Relaxed structures: P6/mmm TaB2(10-12) on C2/m Lu2Si2O7(110)

4 cells of TaB2(10-12) on 3 of Lu2Si2O7(110), with [4-2-2-3] along [1-12]; the film is strained by +2.8% and −3.3% in the plane and −0.1% along its normal. The learned potential PET-MAD placed the film on the substrate, for up to three pairs of terminations. DFT then relaxed up to 6 Å on each side of the interface, with the rest of the substrate held and the rest of the film rigid, and the same atoms of each slab alone.

The interface (64 B, 24 Lu, 84 O, 24 Si and 32 Ta atoms), relaxed in r2SCAN+rVV10:
228
Lattice="3.995 5.4596 0 -10.1031 5.4596 0 0 0 46.08" pbc="T T F"
O -0.392 2.679 6.873
O -5.796 8.139 6.873
O -1.096 8.139 6.873
O -7.346 5.825 7.128
O -2.647 5.825 7.128
O 2.053 5.825 7.128
Lu -3.597 3.997 7.53
Lu 1.102 3.997 7.53
Lu -4.301 9.456 7.53
Si -1.235 1.651 7.787
Si -6.639 7.111 7.787
Si -1.94 7.111 7.787
O -2.353 2.632 8.548
O -7.756 8.091 8.548
O -3.057 8.091 8.548
O -0.278 1.124 9.038
O -5.681 6.584 9.038
O -0.982 6.584 9.038
O -4.287 4.348 9.479
O 0.413 4.348 9.479
O -4.991 9.807 9.479
Si -9.863 5.544 10.171
Si -5.164 5.544 10.171
Si -0.464 5.544 10.171
Lu -2.841 2.991 10.639
Lu 1.858 2.991 10.639
Lu -3.546 8.451 10.639
O -6.406 4.867 10.965
O -1.707 4.867 10.965
O 2.993 4.867 10.965
O -8.955 6.459 11.167
O -4.256 6.459 11.167
O 0.444 6.459 11.167
O -1.418 2.264 12.249
O -6.822 7.723 12.249
O -2.123 7.723 12.249
O -3.983 3.923 12.268
O 0.716 3.923 12.268
O -4.687 9.383 12.268
Lu -7.517 5.715 12.685
Lu -2.817 5.715 12.685
Lu 1.882 5.715 12.685
Si -5.191 3.274 13.134
Si -0.491 3.274 13.134
Si -5.895 8.733 13.134
O -6.118 4.406 13.856
O -1.418 4.406 13.856
O -6.822 9.866 13.856
O 0.237 2.402 14.296
O -5.167 7.862 14.296
O -0.468 7.862 14.296
O -8.211 5.858 14.736
O -3.512 5.858 14.736
O 1.187 5.858 14.736
Si 0.964 1.531 15.458
Si -4.439 6.991 15.458
Si 0.26 6.991 15.458
Lu -6.812 4.549 15.906
Lu -2.113 4.549 15.906
Lu 2.586 4.549 15.906
O -0.243 0.881 16.324
O -2.808 2.541 16.343
O -5.647 6.341 16.324
O -0.948 6.341 16.324
O -8.211 8.001 16.343
O -3.512 8.001 16.343
O -5.413 3.792 17.49
O -0.714 3.792 17.49
O -7.978 5.452 17.509
O -3.279 5.452 17.509
O 1.421 5.452 17.509
O -6.118 9.252 17.49
Lu -1.409 1.784 17.927
Lu -6.812 7.244 17.927
Lu -2.113 7.244 17.927
Si -4.486 4.802 18.375
Si 0.213 4.802 18.375
Si -5.191 10.262 18.375
O -0.01 0.475 19.097
O -5.413 5.935 19.097
O -0.714 5.935 19.097
O -3.758 3.931 19.537
O 0.941 3.931 19.537
O -4.463 9.391 19.537
O -2.103 1.927 19.977
O -7.507 7.387 19.977
O -2.808 7.387 19.977
Si -3.031 3.06 20.699
Si 1.669 3.06 20.699
Si -3.735 8.519 20.699
Lu -0.704 0.618 21.147
Lu -6.108 6.078 21.147
Lu -1.409 6.078 21.147
O -4.238 2.41 21.565
O 0.461 2.41 21.565
O -6.803 4.07 21.584
O -2.103 4.07 21.584
O 2.596 4.07 21.584
O -4.942 7.87 21.565
O -4.616 5.326 22.386
O -0.021 5.288 22.676
O -9.394 5.359 22.821
O -2.487 6.95 22.828
O -1.883 1.493 22.865
O -7.274 6.981 22.908
Lu -5.297 3.354 23.035
Lu -6.066 8.773 23.159
Lu -0.766 3.336 23.273
Si -3.732 6.144 23.476
Si 0.9 6.204 23.665
Si -8.534 6.387 23.766
O -3.154 4.783 24.254
O -4.639 7.24 24.286
O 0.61 2.051 24.484
O -0.046 7.26 24.469
O 1.615 5.04 24.609
O -5.668 4.051 24.9
O -7.871 5.606 25.062
O -6.182 9.352 25.282
O -1.224 3.772 25.541
Si -2.611 4.622 25.808
Si 2.602 4.69 25.857
Si -6.68 4.861 25.852
Lu -1.239 7.758 26.222
O -2.534 6.152 26.282
Lu -4.893 7.887 26.303
Lu 0.032 2.456 26.656
O -3.609 3.724 26.747
O -5.787 5.927 26.704
O 2.798 6.061 26.735
O -3.196 9.008 26.653
O 1.931 3.557 26.813
Ta 1.616 6.027 28.728
Ta -3.881 3.339 28.765
Ta -5.574 6.039 28.784
Ta -7.117 8.722 28.781
B -0.639 6.634 29.019
B -0.473 4.956 29.097
B -1.969 7.702 29.119
B 1 2.208 29.191
B -7.533 4.935 29.198
B -7.736 6.609 29.299
B -6.124 3.914 29.379
B 0.876 3.933 29.442
Ta -1.125 2.908 30.084
Ta -9.679 5.604 30.118
Ta -2.612 5.678 30.084
Ta -4.168 8.359 30.076
B -3.227 1.873 30.486
B -4.74 4.628 30.496
B 2.286 4.618 30.483
B -6.288 7.34 30.526
B 2.218 6.305 30.942
B -3.285 3.576 30.967
B -4.812 6.305 30.979
B -6.346 9.018 30.971
Ta -1.37 8.012 31.449
Ta 1.662 2.55 31.452
Ta -6.894 5.272 31.48
Ta 0.142 5.281 31.457
B -0.432 1.511 31.902
B -1.949 4.249 31.895
B -3.473 6.981 31.898
B -5.004 9.694 31.909
B -0.516 3.201 32.37
B -9.088 5.932 32.363
B -2.026 5.94 32.354
B -3.564 8.66 32.371
Ta -2.593 2.162 32.847
Ta -4.117 4.898 32.841
Ta 2.92 4.895 32.829
Ta -5.652 7.623 32.855
B -6.218 3.862 33.309
B 0.819 3.872 33.304
B -7.757 6.6 33.318
B -0.705 6.603 33.31
B -4.791 2.822 33.783
B -6.319 5.549 33.787
B 0.731 5.552 33.782
B -7.847 8.281 33.787
Ta 0.152 1.804 34.259
Ta -1.375 4.533 34.259
Ta -2.902 7.263 34.259
Ta -4.429 9.993 34.259
B -3.471 3.491 34.708
B -4.998 6.221 34.708
B 2.051 6.221 34.708
B -6.525 8.951 34.708
B -2.03 2.45 35.17
B -3.558 5.18 35.17
B 3.492 5.18 35.17
B -5.084 7.91 35.17
Ta -5.641 4.154 35.662
Ta 1.408 4.154 35.662
Ta -7.168 6.883 35.662
Ta -0.119 6.883 35.662
B -0.686 3.121 36.102
B -9.262 5.851 36.102
B -2.213 5.851 36.102
B -3.74 8.581 36.102
B 0.78 2.088 36.569
B -7.796 4.818 36.569
B -0.747 4.818 36.569
B -2.274 7.548 36.569
Ta -1.349 1.036 36.988
Ta -2.876 3.765 36.988
Ta -4.403 6.495 36.988
Ta -5.93 9.225 36.988
B -4.943 2.755 37.656
B -6.47 5.484 37.656
B 0.579 5.484 37.656
B -7.997 8.214 37.656
B -5.057 4.442 38.123
B 1.992 4.442 38.123
B -6.584 7.172 38.123
B 0.465 7.172 38.123
Ta -0.155 3.376 38.351
Ta -8.731 6.106 38.351
Ta -1.682 6.106 38.351
Ta -3.209 8.836 38.351
B -2.146 2.364 38.937
B -3.673 5.093 38.937
B 3.377 5.093 38.937
B -5.2 7.823 38.937
B -0.685 1.346 39.188
B -2.212 4.076 39.188
B -3.739 6.806 39.188
B -5.266 9.536 39.188

The strained slab of P6/mmm TaB2(10-12) alone (64 B and 32 Ta atoms), relaxed in r2SCAN+rVV10:
96
Lattice="3.995 5.4596 0 -10.1031 5.4596 0 0 0 24" pbc="T T F"
Ta -3.977 3.243 6.82
Ta -5.505 5.973 6.82
Ta 1.545 5.973 6.82
Ta -7.032 8.703 6.82
B 1.025 2.163 7.133
B -6.213 3.835 7.135
B 0.836 3.835 7.135
B -7.551 4.893 7.133
B -0.502 4.893 7.133
B -7.74 6.564 7.135
B -0.691 6.565 7.135
B -2.029 7.622 7.133
Ta -1.109 2.855 8.076
Ta -9.685 5.585 8.076
Ta -2.636 5.585 8.076
Ta -4.163 8.315 8.076
B -3.237 1.831 8.497
B -4.764 4.561 8.497
B 2.285 4.561 8.497
B -6.291 7.29 8.497
B -3.289 3.519 8.979
B -4.816 6.248 8.979
B 2.233 6.248 8.979
B -6.343 8.978 8.979
Ta 1.675 2.497 9.467
Ta -6.901 5.227 9.467
Ta 0.148 5.227 9.467
Ta -1.379 7.957 9.467
B -0.418 1.466 9.896
B -1.945 4.196 9.896
B -3.472 6.926 9.896
B -4.999 9.656 9.896
B -0.504 3.154 10.356
B -9.08 5.884 10.356
B -2.031 5.884 10.356
B -3.558 8.614 10.356
Ta -2.598 2.115 10.836
Ta -4.125 4.845 10.836
Ta 2.924 4.845 10.836
Ta -5.652 7.575 10.836
B -6.227 3.821 11.305
B 0.822 3.821 11.305
B -7.754 6.551 11.305
B -0.705 6.551 11.305
B -4.796 2.773 11.781
B -6.323 5.503 11.781
B 0.726 5.503 11.781
B -7.85 8.233 11.781
Ta 0.15 1.755 12.255
Ta -1.377 4.485 12.255
Ta -2.904 7.215 12.255
Ta -4.431 9.944 12.255
B -3.473 3.443 12.704
B -5 6.173 12.704
B 2.049 6.173 12.704
B -6.527 8.902 12.704
B -2.033 2.402 13.166
B -3.56 5.132 13.166
B 3.489 5.132 13.166
B -5.087 7.861 13.166
Ta -5.643 4.105 13.658
Ta 1.406 4.105 13.658
Ta -7.17 6.835 13.658
Ta -0.121 6.835 13.658
B -0.688 3.072 14.099
B -9.264 5.802 14.099
B -2.215 5.802 14.099
B -3.742 8.532 14.099
B 0.778 2.04 14.565
B -7.798 4.77 14.565
B -0.749 4.77 14.565
B -2.276 7.499 14.565
Ta -1.351 0.987 14.984
Ta -2.878 3.717 14.984
Ta -4.405 6.447 14.984
Ta -5.932 9.176 14.984
B -4.945 2.706 15.653
B -6.472 5.436 15.653
B 0.577 5.436 15.653
B -7.999 8.166 15.653
B -5.059 4.394 16.12
B 1.99 4.394 16.12
B -6.586 7.124 16.12
B 0.463 7.123 16.12
Ta -0.157 3.328 16.348
Ta -8.733 6.057 16.348
Ta -1.684 6.057 16.348
Ta -3.211 8.787 16.348
B -2.148 2.315 16.934
B -3.675 5.045 16.934
B 3.374 5.045 16.934
B -5.202 7.775 16.934
B -0.687 1.298 17.184
B -2.214 4.027 17.184
B -3.741 6.757 17.184
B -5.268 9.487 17.184

The interface (64 B, 24 Lu, 84 O, 24 Si and 32 Ta atoms), relaxed in r2SCAN+rVV10:
228
Lattice="3.995 5.4596 0 -10.1031 5.4596 0 0 0 46.08" pbc="T T F"
O -0.392 2.679 7.061
O -5.796 8.139 7.061
O -1.096 8.139 7.061
O -7.346 5.825 7.316
O -2.647 5.825 7.316
O 2.053 5.825 7.316
Lu -3.597 3.997 7.717
Lu 1.102 3.997 7.717
Lu -4.301 9.456 7.717
Si -1.235 1.651 7.975
Si -6.639 7.111 7.975
Si -1.94 7.111 7.975
O -2.353 2.632 8.736
O -7.756 8.091 8.736
O -3.057 8.091 8.736
O -0.278 1.124 9.225
O -5.681 6.584 9.225
O -0.982 6.584 9.225
O -4.287 4.348 9.667
O 0.413 4.348 9.667
O -4.991 9.807 9.667
Si -9.863 5.544 10.359
Si -5.164 5.544 10.359
Si -0.464 5.544 10.359
Lu -2.841 2.991 10.826
Lu 1.858 2.991 10.826
Lu -3.546 8.451 10.826
O -6.406 4.867 11.152
O -1.707 4.867 11.152
O 2.993 4.867 11.152
O -8.955 6.459 11.355
O -4.256 6.459 11.355
O 0.444 6.459 11.355
O -1.418 2.264 12.436
O -6.822 7.723 12.436
O -2.123 7.723 12.436
O -3.983 3.923 12.455
O 0.716 3.923 12.455
O -4.687 9.383 12.455
Lu -7.517 5.715 12.873
Lu -2.817 5.715 12.873
Lu 1.882 5.715 12.873
Si -5.191 3.274 13.321
Si -0.491 3.274 13.321
Si -5.895 8.733 13.321
O -6.118 4.406 14.043
O -1.418 4.406 14.043
O -6.822 9.866 14.043
O 0.237 2.402 14.483
O -5.167 7.862 14.483
O -0.468 7.862 14.483
O -8.211 5.858 14.923
O -3.512 5.858 14.923
O 1.187 5.858 14.923
Si 0.964 1.531 15.645
Si -4.439 6.991 15.645
Si 0.26 6.991 15.645
Lu -6.812 4.549 16.094
Lu -2.113 4.549 16.094
Lu 2.586 4.549 16.094
O -0.243 0.881 16.511
O -2.808 2.541 16.53
O -5.647 6.341 16.511
O -0.948 6.341 16.511
O -8.211 8.001 16.53
O -3.512 8.001 16.53
O -5.413 3.792 17.678
O -0.714 3.792 17.678
O -7.978 5.452 17.697
O -3.279 5.452 17.697
O 1.421 5.452 17.697
O -6.118 9.252 17.678
Lu -1.409 1.784 18.114
Lu -6.812 7.244 18.114
Lu -2.113 7.244 18.114
Si -4.486 4.802 18.563
Si 0.213 4.802 18.563
Si -5.191 10.262 18.563
O -0.01 0.475 19.285
O -5.413 5.935 19.285
O -0.714 5.935 19.285
O -3.758 3.931 19.724
O 0.941 3.931 19.724
O -4.463 9.391 19.724
O -2.103 1.927 20.164
O -7.507 7.387 20.164
O -2.808 7.387 20.164
Si -3.031 3.06 20.886
Si 1.669 3.06 20.886
Si -3.735 8.519 20.886
Lu -0.704 0.618 21.335
Lu -6.108 6.078 21.335
Lu -1.409 6.078 21.335
O -4.238 2.41 21.752
O 0.461 2.41 21.752
O -6.803 4.07 21.771
O -2.103 4.07 21.771
O 2.596 4.07 21.771
O -4.942 7.87 21.752
O -9.295 5.312 22.631
O -0.025 5.325 22.835
O -4.728 5.326 22.87
O -7.194 6.993 23.003
O -1.83 1.451 23.075
O -2.565 6.945 23.067
Lu -6.014 8.833 23.301
Lu -5.383 3.31 23.367
Lu -0.652 3.295 23.35
Si -8.408 6.169 23.69
Si 0.892 6.233 23.834
Si -3.826 6.266 23.854
O 0.766 1.776 24.496
O -7.727 4.933 24.558
O -4.737 7.403 24.601
O 0.019 7.365 24.623
O -3.195 5.12 24.873
O 1.381 5.083 24.897
O -6.24 9.72 25.255
O -5.703 3.64 25.503
O -1.1 3.631 25.47
Si -6.925 4.628 25.947
Si 2.513 4.776 26.04
Si -2.288 4.55 26.085
Lu 0.271 2.229 26.509
Lu -5.763 7.932 26.492
O -6.468 6.001 26.585
O 2.168 3.341 26.734
Lu -0.625 7.747 26.671
O -1.768 5.901 26.883
O 2.693 6.14 26.922
O -3.828 9.035 26.869
O -3.135 3.683 27.168
B -3.734 8.738 28.334
B -2.138 6.01 28.365
B -9.123 5.969 28.649
B -0.534 3.22 28.679
B -2.232 7.687 28.89
B 0.865 2.179 28.988
B -0.624 4.863 28.98
B -7.785 4.989 29.043
Ta -1.172 1.133 29.404
Ta -2.705 3.913 29.368
Ta -4.245 6.668 29.506
Ta -5.77 9.383 29.566
B -4.833 2.878 29.688
B 0.698 5.58 29.735
B -6.352 5.59 29.759
B -7.88 8.301 29.818
B 0.582 7.283 30.145
B 2.108 4.532 30.22
B -4.929 4.562 30.155
B -6.466 7.27 30.218
Ta -1.482 6.259 30.762
Ta -3.003 8.991 30.771
Ta 0.004 3.53 30.877
Ta -8.547 6.253 30.897
B -2.088 2.486 31.191
B -3.583 5.199 31.199
B 3.423 5.231 31.26
B -5.122 7.943 31.251
B -0.638 1.454 31.721
B -2.151 4.18 31.704
B -3.668 6.904 31.698
B -5.205 9.632 31.745
Ta -4.229 3.155 32.19
Ta -5.755 5.875 32.209
Ta 1.278 5.893 32.203
Ta -7.308 8.618 32.235
B -2.341 7.584 32.643
B 0.703 2.129 32.692
B -7.859 4.85 32.676
B -0.82 4.858 32.662
B -6.411 3.813 33.112
B -0.894 6.548 33.112
B 0.632 3.819 33.154
B -7.938 6.543 33.155
Ta -1.463 2.779 33.566
Ta -10.034 5.51 33.585
Ta -2.978 5.513 33.571
Ta -4.503 8.231 33.576
B -5.09 4.49 34.065
B 1.959 4.49 34.065
B -6.617 7.219 34.065
B 0.432 7.219 34.065
B -3.661 3.443 34.531
B -5.188 6.173 34.531
B 1.861 6.173 34.531
B -6.715 8.903 34.531
Ta 1.295 2.411 35.013
Ta -7.281 5.141 35.013
Ta -0.232 5.141 35.013
Ta -1.759 7.871 35.013
B -0.802 1.373 35.459
B -2.329 4.103 35.459
B -3.856 6.833 35.459
B -5.383 9.563 35.459
B -0.882 3.066 35.92
B -9.459 5.795 35.92
B -2.41 5.795 35.92
B -3.937 8.525 35.92
Ta -2.973 2.029 36.377
Ta -4.5 4.759 36.377
Ta 2.549 4.759 36.377
Ta -6.027 7.489 36.377
B -6.588 3.731 36.859
B 0.461 3.731 36.859
B -8.114 6.461 36.859
B -1.065 6.461 36.859
B 1.931 2.69 37.324
B -6.646 5.419 37.324
B 0.404 5.419 37.324
B -1.123 8.149 37.324
Ta -0.213 1.658 37.74
Ta -1.74 4.388 37.74
Ta -3.267 7.117 37.74
Ta -4.794 9.847 37.74
B -3.745 3.389 38.519
B -5.272 6.119 38.519
B 1.778 6.119 38.519
B -6.799 8.849 38.519
B -2.379 2.347 38.683
B -3.906 5.077 38.683
B 3.143 5.077 38.683
B -5.433 7.807 38.683
Ta -5.951 3.984 39.028
Ta 1.098 3.984 39.028
Ta -7.478 6.714 39.028
Ta -0.429 6.714 39.028

The strained slab of P6/mmm TaB2(10-12) alone (64 B and 32 Ta atoms), relaxed in r2SCAN+rVV10:
96
Lattice="3.995 5.4596 0 -10.1031 5.4596 0 0 0 24" pbc="T T F"
B -0.606 3.173 6.767
B -9.182 5.903 6.767
B -2.133 5.903 6.767
B -3.66 8.633 6.767
B 0.845 2.156 7.027
B -7.731 4.886 7.027
B -0.682 4.886 7.027
B -2.209 7.616 7.027
Ta -1.158 1.13 7.628
Ta -2.685 3.86 7.628
Ta -4.212 6.59 7.628
Ta -5.739 9.32 7.628
B -4.826 2.804 7.87
B -6.353 5.534 7.87
B 0.696 5.534 7.87
B -7.88 8.264 7.87
B -4.941 4.49 8.345
B 2.108 4.49 8.345
B -6.468 7.22 8.345
B 0.581 7.22 8.345
Ta 0.052 3.48 8.996
Ta -8.524 6.21 8.996
Ta -1.475 6.21 8.996
Ta -3.002 8.94 8.996
B -2.074 2.427 9.386
B -3.601 5.157 9.386
B 3.449 5.157 9.386
B -5.128 7.887 9.386
B -0.608 1.396 9.855
B -2.135 4.126 9.855
B -3.662 6.856 9.855
B -5.189 9.586 9.855
Ta -4.228 3.105 10.363
Ta -5.755 5.835 10.363
Ta 1.294 5.835 10.363
Ta -7.282 8.565 10.363
B 0.716 2.072 10.824
B -7.86 4.801 10.824
B -0.811 4.801 10.824
B -2.338 7.531 10.824
B -6.41 3.762 11.288
B 0.639 3.762 11.288
B -7.937 6.492 11.288
B -0.888 6.492 11.288
Ta -1.45 2.721 11.727
Ta -10.026 5.45 11.727
Ta -2.977 5.45 11.727
Ta -4.504 8.18 11.727
B -5.086 4.434 12.22
B 1.963 4.435 12.22
B -6.613 7.164 12.22
B 0.436 7.164 12.22
B -3.656 3.388 12.686
B -5.183 6.118 12.686
B 1.866 6.118 12.686
B -6.71 8.848 12.686
Ta 1.299 2.356 13.168
Ta -7.277 5.086 13.168
Ta -0.228 5.086 13.168
Ta -1.755 7.816 13.168
B -0.798 1.318 13.614
B -2.325 4.048 13.614
B -3.852 6.778 13.614
B -5.379 9.508 13.614
B -0.878 3.011 14.074
B -9.454 5.74 14.074
B -2.405 5.74 14.074
B -3.932 8.47 14.074
Ta -2.969 1.974 14.532
Ta -4.496 4.704 14.532
Ta 2.553 4.704 14.532
Ta -6.023 7.434 14.532
B -6.583 3.676 15.014
B 0.466 3.676 15.014
B -8.11 6.405 15.014
B -1.061 6.406 15.014
B -6.641 5.364 15.479
B 0.408 5.364 15.479
B -8.168 8.094 15.479
B -1.119 8.094 15.479
Ta -0.208 1.603 15.895
Ta -1.735 4.332 15.895
Ta -3.262 7.062 15.895
Ta -4.79 9.792 15.895
B -3.74 3.334 16.674
B -5.267 6.064 16.674
B 1.782 6.064 16.674
B -6.794 8.794 16.674
B -2.375 2.292 16.838
B -3.902 5.022 16.838
B 3.147 5.022 16.838
B -5.429 7.751 16.838
Ta -5.947 3.929 17.182
Ta 1.103 3.929 17.182
Ta -7.473 6.659 17.182
Ta -0.424 6.659 17.182
